Relaxed point defects in Ca2Pd9As3 (C2/c)

Each is one defect in a periodic cell, named by the atoms that it adds and removes. Nearby atoms may have rearranged, and its site needn't be the most stable one. Unless it was free, the lattice is the bulk crystal's, which may come from another functional.

One interstitial I atom (As18Ca12IPd54), relaxed in r2SCAN with the lattice free:
85
Lattice="-4.4484 0 9.2088 6.7232 -11.7016 -0.0355 17.9961 -23.4032 18.2757" pbc="T T T"
Pd 5.611 -8.86 2.252
Pd 4.15 -6.365 2.302
Pd 5.621 -12.28 3.876
Pd 3.361 -8.623 3.988
Pd 1.104 -4.583 4.126
As 7.891 -13.698 4.447
As 5.672 -9.871 4.464
As 3.313 -5.787 4.59
Pd 4.74 -9.177 6.585
Pd 8.661 -13.163 6.745
Ca 5.635 -12.435 6.769
Pd 3.387 -6.786 6.856
Ca 1.135 -4.726 6.96
Pd 2.034 -9.177 7.128
Pd 7.787 -10.922 8.24
Pd 10.116 -15.055 8.492
Pd 3.459 -11.18 8.529
Pd -1.028 -3.247 8.53
Pd 12.337 -18.964 8.669
As 5.611 -9.825 8.762
As 7.872 -13.849 8.939
Pd 1.158 -7.146 9.019
As 10.185 -17.489 9.087
As -3.203 -1.882 9.215
Pd 5.763 -12.392 9.678
Pd 3.413 -8.623 9.724
Pd 7.869 -16.18 9.908
Pd 12.401 -21.219 11.181
I 14.609 -22.796 11.39
Pd 9.347 -18.066 11.375
Ca 5.38 -15.127 11.396
Pd 7.886 -13.737 11.425
Ca 10.392 -15.127 11.454
Ca 3.416 -11.231 11.498
Ca 12.324 -18.443 11.566
Pd 7.903 -16.18 12.942
Pd 14.514 -20.116 13.046
Pd 3.496 -8.512 12.955
Pd 16.733 -24.094 13.136
Pd 19.102 -27.977 13.55
As 12.295 -21.315 13.719
As 10.107 -17.566 13.745
Pd 5.695 -12.294 13.726
As 7.9 -13.849 13.911
Pd 1.168 -7.146 13.902
Pd 5.656 -15.055 14.359
Pd 10.077 -14.949 14.356
Pd 3.332 -10.951 14.436
Pd 12.349 -18.949 14.493
Pd 14.708 -22.624 14.575
Ca 9.966 -20.022 15.928
Ca 7.914 -16.427 15.926
Ca 16.86 -24.136 16.045
Pd 12.385 -22.185 15.994
Ca 14.804 -20.022 16.06
Pd 10.9 -17.011 16.07
Pd 7.111 -13.163 16.105
Pd 12.421 -18.949 17.495
Pd 14.715 -22.653 17.587
Pd 16.856 -26.546 17.909
As 23.546 -33.274 18.315
Pd 12.352 -23.996 18.297
As 12.475 -21.315 18.269
As 10.077 -17.672 18.33
Pd 19.114 -27.977 18.367
As 14.604 -25.399 18.367
Pd 7.945 -16.284 18.759
Pd 16.874 -23.982 18.938
Pd 10.256 -20.116 18.942
Pd 21.274 -31.915 19.033
Ca 19.17 -30.144 20.387
Pd 18.29 -25.897 20.485
Ca 14.631 -22.933 20.525
Pd 16.884 -28.271 20.563
Pd 15.478 -25.897 20.641
Pd 12.369 -21.219 20.807
As 16.968 -29.374 22.831
As 14.527 -25.285 22.844
Pd 16.912 -26.546 23.217
Pd 19.156 -30.666 23.284
As 12.436 -21.527 23.262
Pd 14.588 -22.882 23.495
Pd 16.145 -28.713 25.091
Pd 14.66 -26.224 25.167
As 16.938 -29.268 27.417
